Relaxed structures from a DFT study of Ru at the Σ27 (115)[1-10] symmetric tilt grain boundary in fcc Cu

They can include metastable forms and reference structures, such as a clean host or a free molecule. Learned potentials proposed many of the starting structures, and made any amorphous part.

A slab (Cu215Ru), relaxed in r2SCAN with the first 30 atoms held:
216
Lattice="7.5851 0 0 0 13.1378 0 0 0 37.52" pbc="T T F"
Cu 1.266 6.223 17.369
Cu 3.794 6.223 17.369
Cu 6.323 6.223 17.369
Cu 1.266 12.188 17.697
Cu 3.794 12.188 17.697
Cu 6.323 12.188 17.697
Cu 0.002 4.132 17.846
Cu 2.53 4.132 17.846
Cu 5.058 4.132 17.846
Cu 1.266 9.626 17.923
Cu 3.794 9.626 17.923
Cu 6.323 9.626 17.923
Cu 0.002 1.092 18.563
Cu 2.53 1.092 18.563
Cu 5.058 1.092 18.563
Cu 0.002 7.661 18.952
Cu 2.53 7.661 18.952
Cu 5.058 7.661 18.952
Cu 1.266 3.057 19.593
Cu 3.794 3.057 19.593
Cu 6.323 3.057 19.593
Cu 0.002 10.701 19.669
Cu 2.53 10.701 19.669
Cu 5.058 10.701 19.669
Cu 1.266 5.619 19.819
Cu 3.794 5.619 19.819
Cu 6.323 5.619 19.819
Cu 1.266 12.792 20.146
Cu 3.794 12.792 20.146
Cu 6.323 12.792 20.146
Cu 2.511 5.337 6.496
Cu 5.039 5.337 6.496
Cu 7.568 5.337 6.496
Cu 1.25 9.746 7.047
Cu 3.779 9.746 7.047
Cu 6.307 9.746 7.047
Cu 2.514 2.808 7.161
Cu 5.042 2.808 7.162
Cu 7.57 2.808 7.162
Cu 1.254 0.56 7.466
Cu 3.783 0.56 7.466
Cu 6.311 0.56 7.467
Cu 1.249 7.22 7.538
Cu 3.777 7.221 7.538
Cu 6.305 7.221 7.538
Cu 2.514 11.553 8.202
Cu 5.042 11.553 8.201
Cu 7.571 11.553 8.202
Cu 1.248 4.645 8.419
Cu 3.776 4.645 8.419
Cu 6.304 4.645 8.419
Cu 2.515 8.924 8.934
Cu 5.044 8.924 8.935
Cu 7.572 8.924 8.934
Cu 1.247 2.263 9.215
Cu 3.775 2.263 9.216
Cu 6.304 2.263 9.216
Cu 2.514 6.476 9.625
Cu 5.043 6.476 9.625
Cu 7.571 6.476 9.625
Cu 1.249 13.014 9.819
Cu 3.778 13.014 9.818
Cu 6.306 13.014 9.819
Cu 1.255 10.635 10.335
Cu 3.783 10.635 10.333
Cu 6.312 10.635 10.334
Cu 2.514 4.002 10.491
Cu 5.043 4.002 10.492
Cu 7.571 4.002 10.491
Cu 1.255 8.226 10.974
Cu 3.783 8.225 10.974
Cu 6.311 8.225 10.974
Cu 2.516 1.519 11.254
Cu 5.045 1.518 11.255
Cu 7.573 1.519 11.255
Cu 1.257 5.776 11.681
Cu 3.785 5.776 11.681
Cu 6.313 5.776 11.681
Cu 2.52 12.276 11.888
Cu 5.048 12.275 11.888
Cu 7.576 12.275 11.888
Cu 2.525 9.916 12.443
Cu 5.053 9.915 12.443
Cu 7.581 9.915 12.443
Cu 1.258 3.223 12.522
Cu 3.787 3.223 12.523
Cu 6.314 3.223 12.523
Cu 2.526 7.497 12.996
Cu 5.054 7.497 12.996
Cu 7.583 7.497 12.996
Cu 1.256 0.789 13.368
Cu 3.785 0.789 13.368
Cu 6.312 0.789 13.369
Cu 2.528 4.986 13.67
Cu 5.056 4.986 13.671
Cu 7.584 4.986 13.67
Cu 1.262 11.583 14.011
Cu 3.791 11.584 14.013
Cu 6.319 11.584 14.013
Cu 1.266 9.149 14.482
Cu 3.795 9.149 14.482
Cu 6.323 9.149 14.482
Cu 2.525 2.527 14.599
Cu 5.054 2.527 14.601
Cu 7.582 2.527 14.599
Cu 1.268 6.678 14.953
Cu 3.796 6.679 14.954
Cu 6.325 6.679 14.954
Cu 2.523 0.13 15.626
Cu 5.051 0.131 15.628
Cu 7.58 0.13 15.626
Cu 1.264 4.363 15.723
Cu 3.792 4.364 15.724
Cu 6.321 4.364 15.724
Cu 0.001 10.746 16.029
Cu 2.528 10.746 16.03
Cu 5.057 10.745 16.031
Cu 0.006 8.187 16.425
Cu 2.534 8.187 16.425
Cu 5.062 8.187 16.425
Cu 1.262 2.099 16.735
Cu 3.79 2.101 16.737
Cu 6.32 2.101 16.737
Cu 1.263 8.669 20.781
Cu 3.79 8.67 20.779
Cu 6.321 8.67 20.778
Cu 0.006 1.617 21.091
Cu 2.534 1.617 21.091
Cu 5.063 1.619 21.09
Cu 0.002 4.176 21.485
Cu 2.528 4.176 21.486
Cu 5.058 4.175 21.486
Cu 1.263 10.934 21.792
Cu 3.792 10.935 21.793
Cu 6.32 10.934 21.793
Cu 2.525 6.699 21.891
Cu 5.052 6.698 21.885
Cu 7.579 6.699 21.891
Cu 1.268 0.108 22.564
Cu 3.798 0.11 22.561
Cu 6.324 0.11 22.561
Cu 2.525 9.098 22.919
Cu 5.053 9.096 22.911
Cu 7.583 9.098 22.918
Cu 1.266 2.577 23.034
Cu 3.794 2.579 23.034
Cu 6.324 2.578 23.034
Cu 1.262 5.012 23.505
Cu 3.789 5.016 23.501
Cu 6.32 5.017 23.501
Cu 2.528 11.556 23.848
Cu 5.056 11.555 23.849
Cu 7.583 11.555 23.848
Cu 1.256 7.356 24.142
Cu 3.788 7.361 24.147
Cu 6.309 7.361 24.146
Cu 2.526 0.923 24.522
Cu 5.054 0.924 24.519
Cu 7.583 0.924 24.522
Cu 1.258 9.793 24.998
Cu 3.788 9.791 24.994
Cu 6.312 9.791 24.994
Cu 2.523 3.344 25.071
Cu 5.052 3.347 25.067
Cu 7.582 3.344 25.072
Cu 2.522 5.705 25.624
Cu 5.048 5.706 25.624
Cu 7.574 5.705 25.623
Cu 1.257 12.338 25.845
Cu 3.786 12.342 25.839
Cu 6.314 12.342 25.839
Cu 2.517 8.084 26.259
Cu 5.045 8.088 26.268
Cu 7.573 8.082 26.259
Cu 1.256 1.653 26.542
Cu 3.787 1.658 26.54
Cu 6.309 1.659 26.54
Cu 2.523 10.563 27.025
Cu 5.045 10.568 27.034
Cu 7.567 10.562 27.025
Cu 1.254 4.063 27.177
Cu 3.782 4.065 27.177
Cu 6.31 4.067 27.177
Cu 1.249 6.438 27.691
Cu 3.775 6.445 27.698
Cu 6.309 6.446 27.698
Cu 5.046 13.042 27.898
Cu 2.53 13.061 27.891
Cu 7.562 13.061 27.891
Cu 1.25 8.817 28.296
Cu 3.782 8.825 28.309
Cu 6.305 8.827 28.308
Cu 2.517 2.362 28.583
Cu 5.044 2.354 28.58
Cu 7.572 2.362 28.583
Cu 3.793 11.213 29.117
Cu 6.293 11.217 29.115
Ru 1.253 11.239 29.179
Cu 2.515 4.983 29.313
Cu 5.043 4.974 29.301
Cu 7.57 4.984 29.314
Cu 1.25 0.653 29.982
Cu 3.787 0.664 29.994
Cu 6.297 0.664 29.993
Cu 1.251 7.112 30.049
Cu 3.785 7.116 30.059
Cu 6.302 7.118 30.058
Cu 2.522 9.351 30.368
Cu 5.042 9.366 30.367
Cu 7.562 9.352 30.368
Cu 1.252 3.177 30.472
Cu 3.782 3.178 30.471
Cu 6.307 3.178 30.471
Cu 5.042 11.921 31.044
Cu 2.551 11.943 31.118
Cu 7.533 11.945 31.115

A slab (Cu215Ru, net moment 0.7 μB), relaxed in r2SCAN with the first 30 atoms held:
216
Lattice="7.5851 0 0 0 13.1378 0 0 0 37.52" pbc="T T F"
Cu 1.266 6.223 17.369
Cu 3.794 6.223 17.369
Cu 6.323 6.223 17.369
Cu 1.266 12.188 17.697
Cu 3.794 12.188 17.697
Cu 6.323 12.188 17.697
Cu 0.002 4.132 17.846
Cu 2.53 4.132 17.846
Cu 5.058 4.132 17.846
Cu 1.266 9.626 17.923
Cu 3.794 9.626 17.923
Cu 6.323 9.626 17.923
Cu 0.002 1.092 18.563
Cu 2.53 1.092 18.563
Cu 5.058 1.092 18.563
Cu 0.002 7.661 18.952
Cu 2.53 7.661 18.952
Cu 5.058 7.661 18.952
Cu 1.266 3.057 19.593
Cu 3.794 3.057 19.593
Cu 6.323 3.057 19.593
Cu 0.002 10.701 19.669
Cu 2.53 10.701 19.669
Cu 5.058 10.701 19.669
Cu 1.266 5.619 19.819
Cu 3.794 5.619 19.819
Cu 6.323 5.619 19.819
Cu 1.266 12.792 20.146
Cu 3.794 12.792 20.146
Cu 6.323 12.792 20.146
Cu 2.512 5.334 6.495
Cu 5.04 5.334 6.495
Cu 7.569 5.335 6.495
Cu 1.251 9.743 7.047
Cu 3.779 9.742 7.047
Cu 6.308 9.742 7.047
Cu 2.514 2.805 7.16
Cu 5.043 2.805 7.161
Cu 7.571 2.805 7.16
Cu 1.255 0.557 7.465
Cu 3.783 0.557 7.466
Cu 6.311 0.557 7.466
Cu 1.25 7.218 7.538
Cu 3.778 7.217 7.538
Cu 6.306 7.217 7.538
Cu 2.515 11.55 8.201
Cu 5.042 11.55 8.201
Cu 7.571 11.55 8.202
Cu 1.249 4.642 8.418
Cu 3.777 4.642 8.418
Cu 6.306 4.642 8.418
Cu 2.516 8.921 8.934
Cu 5.044 8.921 8.934
Cu 7.573 8.921 8.934
Cu 1.248 2.26 9.214
Cu 3.777 2.26 9.215
Cu 6.305 2.26 9.215
Cu 2.515 6.473 9.625
Cu 5.044 6.472 9.625
Cu 7.572 6.473 9.624
Cu 1.25 13.012 9.817
Cu 3.778 13.012 9.818
Cu 6.307 13.012 9.818
Cu 1.256 10.632 10.333
Cu 3.784 10.632 10.334
Cu 6.313 10.632 10.333
Cu 2.515 3.999 10.49
Cu 5.044 3.999 10.49
Cu 7.572 3.999 10.491
Cu 1.255 8.223 10.974
Cu 3.784 8.222 10.974
Cu 6.312 8.223 10.974
Cu 2.517 1.516 11.254
Cu 5.046 1.516 11.254
Cu 7.574 1.516 11.254
Cu 1.258 5.774 11.681
Cu 3.786 5.773 11.681
Cu 6.314 5.773 11.68
Cu 2.521 12.273 11.887
Cu 5.049 12.273 11.887
Cu 7.578 12.273 11.887
Cu 2.526 9.913 12.443
Cu 5.054 9.913 12.442
Cu 7.583 9.913 12.442
Cu 1.259 3.221 12.522
Cu 3.787 3.221 12.522
Cu 6.315 3.221 12.522
Cu 2.527 7.494 12.996
Cu 5.055 7.494 12.996
Cu 7.584 7.494 12.996
Cu 1.257 0.788 13.368
Cu 3.785 0.788 13.367
Cu 6.314 0.788 13.368
Cu 0 4.984 13.67
Cu 2.528 4.984 13.671
Cu 5.057 4.984 13.671
Cu 1.263 11.582 14.011
Cu 3.791 11.582 14.01
Cu 6.32 11.582 14.011
Cu 1.267 9.147 14.481
Cu 3.795 9.148 14.482
Cu 6.324 9.147 14.481
Cu 2.526 2.526 14.6
Cu 5.054 2.526 14.6
Cu 7.583 2.526 14.598
Cu 1.269 6.677 14.953
Cu 3.797 6.677 14.953
Cu 6.325 6.677 14.954
Cu 2.524 0.129 15.625
Cu 5.052 0.129 15.625
Cu 7.581 0.129 15.626
Cu 1.264 4.363 15.724
Cu 3.793 4.363 15.724
Cu 6.322 4.363 15.724
Cu 0.001 10.744 16.029
Cu 2.529 10.745 16.03
Cu 5.058 10.745 16.03
Cu 0.006 8.187 16.424
Cu 2.534 8.187 16.424
Cu 5.063 8.187 16.425
Cu 1.263 2.099 16.736
Cu 3.791 2.1 16.737
Cu 6.319 2.099 16.736
Cu 1.264 8.668 20.779
Cu 3.791 8.669 20.778
Cu 6.319 8.668 20.778
Cu 0.006 1.621 21.093
Cu 2.534 1.618 21.091
Cu 5.062 1.617 21.091
Cu 0.001 4.176 21.486
Cu 2.529 4.176 21.488
Cu 5.059 4.175 21.488
Cu 1.265 10.932 21.791
Cu 3.793 10.932 21.791
Cu 6.322 10.932 21.791
Cu 2.524 6.697 21.89
Cu 5.053 6.697 21.889
Cu 7.581 6.698 21.888
Cu 1.268 0.109 22.561
Cu 3.796 0.108 22.562
Cu 6.325 0.109 22.561
Cu 2.525 9.095 22.917
Cu 5.056 9.095 22.916
Cu 7.583 9.094 22.915
Cu 1.267 2.578 23.038
Cu 3.794 2.577 23.036
Cu 6.322 2.578 23.037
Cu 1.263 5.011 23.507
Cu 3.792 5.008 23.503
Cu 6.321 5.012 23.507
Cu -0.001 11.551 23.843
Cu 2.526 11.554 23.844
Cu 5.058 11.555 23.843
Cu 1.256 7.355 24.148
Cu 3.786 7.355 24.139
Cu 6.315 7.356 24.149
Cu 2.527 0.923 24.52
Cu 5.054 0.924 24.52
Cu 7.583 0.921 24.519
Cu 1.257 9.789 24.994
Cu 3.787 9.795 24.988
Cu 6.316 9.79 24.994
Cu 2.525 3.341 25.082
Cu 5.054 3.341 25.082
Cu 7.582 3.34 25.073
Cu 2.523 5.702 25.623
Cu 5.047 5.703 25.623
Cu 7.578 5.702 25.628
Cu 1.257 12.338 25.835
Cu 3.785 12.338 25.836
Cu 6.314 12.338 25.835
Cu 2.523 8.087 26.255
Cu 5.043 8.088 26.255
Cu 7.575 8.085 26.263
Cu 1.256 1.648 26.543
Cu 3.784 1.648 26.547
Cu 6.314 1.646 26.543
Cu 2.515 10.565 27.027
Cu 5.045 10.566 27.026
Cu 7.573 10.562 27.029
Cu 1.257 4.059 27.19
Cu 3.786 4.058 27.197
Cu 6.312 4.056 27.191
Cu 3.783 6.439 27.698
Cu 6.295 6.45 27.685
Cu 1.269 6.454 27.686
Cu 2.515 13.037 27.893
Cu 5.047 13.036 27.893
Cu 7.574 13.031 27.891
Cu 1.253 8.823 28.307
Cu 3.778 8.828 28.3
Cu 6.303 8.822 28.305
Cu 2.518 2.342 28.589
Cu 5.048 2.339 28.59
Cu 7.576 2.334 28.589
Cu 1.251 11.197 29.106
Cu 3.78 11.212 29.098
Cu 6.309 11.197 29.105
Ru 7.576 4.945 29.328
Cu 2.531 4.98 29.332
Cu 5.033 4.981 29.334
Cu 1.254 0.618 29.975
Cu 3.781 0.647 29.996
Cu 6.31 0.62 29.976
Cu 1.25 7.109 30.067
Cu 3.785 7.132 30.056
Cu 6.318 7.108 30.064
Cu 2.519 9.37 30.361
Cu 5.04 9.369 30.361
Cu 7.573 9.358 30.363
Cu 1.272 3.127 30.512
Cu 6.292 3.127 30.512
Cu 3.783 3.16 30.477
Cu 2.517 11.892 31.03
Cu 5.042 11.894 31.029
Cu 7.571 11.884 31.034

A slab (Cu215Ru), relaxed in r2SCAN with the first 30 atoms held:
216
Lattice="7.5851 0 0 0 13.1378 0 0 0 37.52" pbc="T T F"
Cu 1.266 6.223 17.369
Cu 3.794 6.223 17.369
Cu 6.323 6.223 17.369
Cu 1.266 12.188 17.697
Cu 3.794 12.188 17.697
Cu 6.323 12.188 17.697
Cu 0.002 4.132 17.846
Cu 2.53 4.132 17.846
Cu 5.058 4.132 17.846
Cu 1.266 9.626 17.923
Cu 3.794 9.626 17.923
Cu 6.323 9.626 17.923
Cu 0.002 1.092 18.563
Cu 2.53 1.092 18.563
Cu 5.058 1.092 18.563
Cu 0.002 7.661 18.952
Cu 2.53 7.661 18.952
Cu 5.058 7.661 18.952
Cu 1.266 3.057 19.593
Cu 3.794 3.057 19.593
Cu 6.323 3.057 19.593
Cu 0.002 10.701 19.669
Cu 2.53 10.701 19.669
Cu 5.058 10.701 19.669
Cu 1.266 5.619 19.819
Cu 3.794 5.619 19.819
Cu 6.323 5.619 19.819
Cu 1.266 12.792 20.146
Cu 3.794 12.792 20.146
Cu 6.323 12.792 20.146
Cu 2.512 5.335 6.495
Cu 5.041 5.335 6.495
Cu 7.569 5.335 6.495
Cu 1.251 9.743 7.047
Cu 3.78 9.743 7.047
Cu 6.308 9.743 7.047
Cu 2.515 2.806 7.161
Cu 5.043 2.805 7.161
Cu 7.571 2.806 7.161
Cu 1.256 0.558 7.466
Cu 3.784 0.558 7.466
Cu 6.312 0.558 7.466
Cu 1.25 7.218 7.538
Cu 3.778 7.218 7.538
Cu 6.307 7.218 7.538
Cu 2.515 11.55 8.202
Cu 5.043 11.55 8.202
Cu 7.572 11.55 8.201
Cu 1.249 4.642 8.419
Cu 3.778 4.643 8.419
Cu 6.306 4.642 8.419
Cu 2.516 8.921 8.934
Cu 5.045 8.921 8.934
Cu 7.573 8.921 8.935
Cu 1.248 2.261 9.215
Cu 3.777 2.26 9.215
Cu 6.305 2.26 9.215
Cu 2.516 6.473 9.625
Cu 5.044 6.473 9.625
Cu 7.572 6.473 9.625
Cu 1.25 13.012 9.818
Cu 3.779 13.012 9.818
Cu 6.307 13.012 9.818
Cu 1.256 10.632 10.334
Cu 3.784 10.632 10.333
Cu 6.313 10.632 10.333
Cu 2.516 4 10.491
Cu 5.044 3.999 10.491
Cu 7.572 4 10.491
Cu 1.256 8.223 10.974
Cu 3.784 8.223 10.974
Cu 6.313 8.223 10.974
Cu 2.517 1.516 11.254
Cu 5.046 1.516 11.254
Cu 7.574 1.516 11.254
Cu 1.258 5.774 11.681
Cu 3.786 5.774 11.681
Cu 6.314 5.774 11.681
Cu 2.521 12.274 11.887
Cu 5.05 12.273 11.887
Cu 7.578 12.274 11.888
Cu 2.526 9.913 12.442
Cu 5.054 9.913 12.442
Cu 7.583 9.913 12.443
Cu 1.258 3.222 12.522
Cu 3.787 3.221 12.522
Cu 6.316 3.222 12.522
Cu 2.527 7.495 12.996
Cu 5.055 7.495 12.996
Cu 7.584 7.495 12.997
Cu 1.257 0.788 13.368
Cu 3.785 0.788 13.368
Cu 6.313 0.788 13.368
Cu 0 4.985 13.671
Cu 2.529 4.984 13.67
Cu 5.056 4.984 13.67
Cu 1.263 11.582 14.011
Cu 3.791 11.582 14.011
Cu 6.319 11.582 14.011
Cu 1.267 9.147 14.481
Cu 3.795 9.148 14.481
Cu 6.324 9.148 14.482
Cu 2.526 2.526 14.599
Cu 5.054 2.526 14.599
Cu 7.582 2.526 14.6
Cu 1.27 6.677 14.953
Cu 3.797 6.678 14.954
Cu 6.325 6.677 14.953
Cu 2.524 0.129 15.626
Cu 5.052 0.129 15.627
Cu 7.58 0.129 15.624
Cu 1.265 4.363 15.724
Cu 3.792 4.364 15.724
Cu 6.321 4.363 15.724
Cu 0.001 10.744 16.029
Cu 2.529 10.745 16.029
Cu 5.058 10.745 16.03
Cu 0.006 8.186 16.424
Cu 2.534 8.187 16.424
Cu 5.063 8.187 16.425
Cu 1.263 2.099 16.736
Cu 3.791 2.1 16.736
Cu 6.32 2.099 16.737
Cu 1.264 8.668 20.78
Cu 3.791 8.667 20.779
Cu 6.319 8.669 20.78
Cu 0.006 1.618 21.091
Cu 2.534 1.618 21.09
Cu 5.063 1.618 21.09
Cu 0.001 4.176 21.486
Cu 2.529 4.175 21.487
Cu 5.059 4.176 21.486
Cu 1.262 10.932 21.792
Cu 3.792 10.929 21.786
Cu 6.323 10.932 21.792
Cu 2.525 6.699 21.889
Cu 5.052 6.7 21.889
Cu 7.581 6.697 21.891
Cu 1.268 0.109 22.563
Cu 3.797 0.107 22.559
Cu 6.327 0.108 22.563
Cu 2.528 9.097 22.919
Cu 5.051 9.096 22.918
Cu 7.582 9.092 22.917
Cu 1.267 2.578 23.036
Cu 3.796 2.576 23.032
Cu 6.324 2.577 23.036
Cu 1.263 5.014 23.503
Cu 3.791 5.015 23.503
Cu 6.319 5.014 23.503
Cu -0.001 11.552 23.845
Cu 2.53 11.551 23.84
Cu 5.054 11.55 23.839
Cu 1.258 7.356 24.148
Cu 6.311 7.357 24.148
Cu 3.784 7.358 24.152
Cu -0.001 0.923 24.523
Cu 2.529 0.924 24.518
Cu 5.054 0.924 24.517
Cu 1.26 9.788 24.996
Cu 3.787 9.792 25
Cu 6.314 9.787 24.995
Cu 2.528 3.344 25.072
Cu 5.052 3.346 25.071
Cu 7.582 3.343 25.069
Cu 2.522 5.704 25.629
Cu 5.05 5.705 25.629
Cu 7.578 5.703 25.626
Cu 1.267 12.333 25.829
Cu 3.787 12.334 25.834
Cu 6.307 12.331 25.827
Cu 2.518 8.085 26.267
Cu 5.048 8.085 26.268
Cu 7.576 8.082 26.263
Cu 3.787 1.646 26.547
Cu 1.267 1.667 26.537
Cu 6.305 1.666 26.537
Cu 2.519 10.563 27.037
Cu 5.045 10.563 27.036
Cu 7.574 10.553 27.036
Cu 1.259 4.067 27.179
Cu 3.786 4.053 27.182
Cu 6.314 4.066 27.178
Cu 1.252 6.439 27.701
Cu 3.782 6.433 27.701
Cu 6.311 6.439 27.7
Cu 2.536 13.03 27.906
Cu 5.025 13.03 27.905
Ru 7.573 13.044 27.925
Cu 1.25 8.814 28.311
Cu 3.78 8.821 28.309
Cu 6.308 8.814 28.311
Cu 2.517 2.35 28.588
Cu 5.045 2.348 28.588
Cu 7.575 2.385 28.601
Cu 1.268 11.17 29.129
Cu 3.779 11.199 29.12
Cu 6.29 11.171 29.129
Cu 2.517 4.963 29.309
Cu 5.046 4.961 29.31
Cu 7.574 4.973 29.316
Cu 3.78 0.644 30.011
Cu 1.274 0.668 30.019
Cu 6.285 0.666 30.02
Cu 1.256 7.109 30.056
Cu 3.781 7.101 30.052
Cu 6.307 7.111 30.055
Cu 2.521 9.349 30.37
Cu 5.04 9.348 30.37
Cu 7.573 9.355 30.376
Cu 1.261 3.184 30.492
Cu 3.782 3.153 30.485
Cu 6.303 3.182 30.491
Cu 2.52 11.897 31.049
Cu 5.037 11.896 31.049
Cu 7.572 11.907 31.015
